Relaxed point defects in Y2HfMo2Ge4 (P21/c)

Each is one defect in a periodic cell, named by the atoms that it adds and removes. Nearby atoms may have rearranged, and its site needn't be the most stable one. Unless it was free, the lattice is the bulk crystal's, which may come from another functional.

One Y vacancy (Ge24Hf6Mo12Y11), relaxed in r2SCAN:
53
Lattice="-2.3239 -7.1197 6.6018 7.0877 -7.1197 -0.0567 4.7639 7.1197 6.5451" pbc="T T T"
Hf 0.009 0.001 0.032
Mo 4.785 -5.909 1.585
Mo 1.166 -2.357 1.633
Ge 6.26 -8.057 2.412
Ge 3.315 -3.845 2.354
Hf 5.943 -3.577 3.225
Hf 5.921 -10.682 3.256
Y 3.576 -8.326 3.633
Y 3.461 -1.114 3.614
Ge 5.739 -6.181 4.06
Ge 8.536 -3.375 4.086
Ge 5.63 0.955 4.089
Ge 1.442 -3.252 4.214
Mo 3.625 -4.781 4.87
Mo 7.077 -1.198 4.886
Mo 3.628 2.362 4.926
Mo 7.045 -8.348 4.955
Ge 2.139 -6.831 5.634
Ge 9.244 0.297 5.579
Ge 5.027 -9.756 5.714
Ge 5.037 -2.603 5.658
Ge 2.108 0.335 5.654
Ge 5.051 4.505 5.685
Y 7.137 -4.773 6.133
Y 7.136 2.341 6.144
Y 0.041 -4.782 6.22
Hf 4.768 -7.116 6.528
Hf 4.757 0.001 6.54
Y 2.382 -9.456 6.947
Y 9.485 -2.343 6.884
Y 2.388 -2.351 6.951
Ge 4.485 -4.499 7.379
Ge 7.377 -0.301 7.449
Ge 4.487 2.624 7.407
Ge 4.552 -11.678 7.47
Ge 0.249 -7.351 7.549
Ge 7.384 -7.42 7.463
Mo 5.907 -9.469 8.205
Mo 2.471 -5.919 8.163
Mo 5.911 -2.361 8.19
Mo 2.462 1.205 8.191
Ge 0.952 -3.929 8.949
Ge 8.074 -3.863 8.886
Ge 3.882 -8.061 8.994
Ge 3.887 -0.942 8.994
Y 5.966 -5.902 9.448
Y 5.969 1.222 9.455
Hf 3.605 -3.56 9.836
Y 8.306 -8.368 10.182
Ge 6.219 -3.253 10.749
Ge 3.301 0.941 10.711
Mo 8.365 -4.752 11.448
Mo 4.751 -1.205 11.498

One Hf vacancy (Ge24Hf5Mo12Y12), relaxed in r2SCAN:
53
Lattice="-2.3239 -7.1197 6.6018 7.0877 -7.1197 -0.0567 4.7639 7.1197 6.5451" pbc="T T T"
Mo 4.736 -5.888 1.633
Mo 1.153 -2.377 1.709
Ge 6.262 -8.009 2.31
Ge 3.295 -3.862 2.341
Y 1.192 1.202 2.857
Hf 5.931 -3.573 3.231
Hf -1.162 -3.56 3.301
Y 3.572 -8.332 3.631
Y 3.556 -1.212 3.64
Ge 5.63 -6.198 4.09
Ge 8.549 -3.265 4.147
Ge 5.634 0.951 4.091
Ge 1.453 -3.269 4.222
Mo 7.064 -8.335 4.899
Mo 3.605 -4.769 4.904
Mo 7.091 -1.187 4.899
Mo 3.627 2.375 4.899
Ge 2.151 -6.839 5.648
Ge 2.141 0.313 5.631
Ge 9.266 0.34 5.606
Ge 5.039 -9.741 5.699
Ge 5.06 -2.619 5.682
Ge 5.092 4.571 5.738
Y 7.125 -4.783 6.137
Y 7.125 2.343 6.129
Y 0.015 -4.812 6.2
Hf 4.759 -0.002 6.538
Hf 4.769 -7.117 6.552
Y 9.512 -2.308 6.89
Y 2.403 -9.463 6.961
Y 2.402 -2.337 6.954
Ge 4.436 -11.691 7.353
Ge 4.468 -4.5 7.408
Ge 7.377 -0.281 7.442
Ge 4.489 2.622 7.391
Ge 0.262 -7.46 7.484
Ge 7.386 -7.432 7.459
Mo 5.901 -9.494 8.191
Mo 2.437 -5.933 8.192
Mo 5.922 -2.351 8.186
Mo 2.463 1.215 8.192
Ge 0.979 -3.855 8.943
Ge 8.075 -3.85 8.868
Ge 3.894 -8.071 8.999
Ge 3.898 -0.922 9.001
Y 5.972 -5.908 9.45
Y 5.956 1.212 9.459
Hf 3.597 -3.547 9.859
Y 8.335 -8.322 10.233
Ge 6.233 -3.258 10.75
Ge 3.266 0.889 10.78
Mo 8.374 -4.743 11.381
Mo 4.792 -1.232 11.457

One Mo vacancy (Ge24Hf6Mo11Y12), relaxed in r2SCAN:
53
Lattice="-2.3239 -7.1197 6.6018 7.0877 -7.1197 -0.0567 4.7639 7.1197 6.5451" pbc="T T T"
Mo 4.75 -5.93 1.574
Mo 1.145 -2.364 1.655
Ge 3.312 -3.855 2.335
Ge 6.207 -8.06 2.376
Y 1.207 1.217 2.897
Hf 5.919 -10.674 3.245
Hf 5.923 -3.561 3.248
Y 3.548 -8.338 3.641
Y 3.573 -1.216 3.635
Ge 5.607 -6.169 4.074
Ge 5.649 0.906 4.084
Ge 8.546 -3.267 4.196
Ge 1.453 -3.245 4.228
Mo 7.058 -8.294 4.872
Mo 3.603 -4.736 4.882
Mo 7.078 -1.212 4.919
Mo 3.641 2.356 4.901
Ge 2.144 0.307 5.636
Ge 9.232 0.296 5.563
Ge 5.046 -9.729 5.672
Ge 2.155 -6.799 5.657
Ge 5.052 -2.621 5.698
Ge 5.053 4.511 5.685
Y 7.127 -4.776 6.13
Y 0.032 -4.787 6.218
Y 7.129 2.335 6.152
Hf 4.785 -7.126 6.531
Hf 4.761 0.001 6.549
Y 2.406 -2.333 6.949
Y 9.483 -2.342 6.883
Y 2.416 -9.451 6.956
Ge 4.467 -11.617 7.41
Ge 7.387 -7.442 7.404
Ge 4.459 -4.512 7.396
Ge 4.479 2.617 7.401
Ge 0.295 -7.435 7.513
Ge 7.383 -0.302 7.457
Mo 2.429 -5.917 8.212
Mo 5.911 -2.361 8.209
Mo 2.473 1.205 8.193
Ge 8.072 -3.866 8.872
Ge 4.025 -8.087 8.967
Ge 1.013 -3.858 8.97
Ge 3.9 -0.941 9.002
Y 5.979 -5.896 9.43
Y 5.972 1.229 9.462
Hf 3.619 -3.57 9.857
Y 8.316 -8.35 10.164
Ge 3.313 0.944 10.707
Ge 6.223 -3.262 10.763
Mo 8.375 -4.758 11.416
Mo 4.758 -1.198 11.506
Hf 9.522 -7.117 13.087

One Ge vacancy (Ge23Hf6Mo12Y12), relaxed in r2SCAN:
53
Lattice="-2.3239 -7.1197 6.6018 7.0877 -7.1197 -0.0567 4.7639 7.1197 6.5451" pbc="T T T"
Hf 7.08 -7.121 -0.029
Mo 4.775 -5.92 1.507
Mo 1.128 -2.347 1.668
Ge 3.31 -3.908 2.336
Ge 6.213 -7.918 2.528
Y 1.19 1.203 2.941
Hf 5.938 -10.654 3.246
Hf 5.881 -3.621 3.275
Y 3.556 -8.325 3.623
Y 3.57 -1.23 3.634
Ge 5.64 0.928 4.087
Ge 1.486 -3.277 4.213
Ge 8.499 -3.285 4.153
Mo 7.137 -8.445 4.921
Mo 3.579 -4.677 4.914
Mo 7.081 -1.187 4.896
Mo 3.634 2.355 4.896
Ge 2.183 -6.803 5.62
Ge 2.123 0.29 5.623
Ge 9.243 0.309 5.57
Ge 5.048 -9.72 5.693
Ge 5.06 -2.612 5.699
Ge 5.051 4.515 5.694
Y 7.134 2.35 6.143
Y 0.051 -4.781 6.209
Y 7.131 -4.775 6.165
Hf 4.793 -7.075 6.468
Hf 4.757 0.013 6.544
Y 2.396 -9.458 6.938
Y 9.506 -2.317 6.901
Y 2.402 -2.35 6.957
Ge 4.487 -11.617 7.423
Ge 7.37 -7.423 7.42
Ge 4.487 -4.509 7.385
Ge 7.373 -0.304 7.435
Ge 4.478 2.63 7.407
Ge 0.292 -7.418 7.529
Mo 5.928 -9.473 8.198
Mo 2.457 -5.923 8.19
Mo 5.918 -2.353 8.211
Mo 2.464 1.203 8.182
Ge 8.089 -3.849 8.88
Ge 3.906 -8.086 8.972
Ge 0.972 -3.878 8.958
Ge 3.888 -0.944 9
Y 5.976 -5.903 9.436
Y 5.983 1.213 9.444
Hf 3.602 -3.565 9.846
Y 8.317 -8.345 10.182
Ge 6.222 -3.254 10.749
Ge 3.317 0.953 10.703
Mo 8.384 -4.755 11.43
Mo 4.758 -1.192 11.508
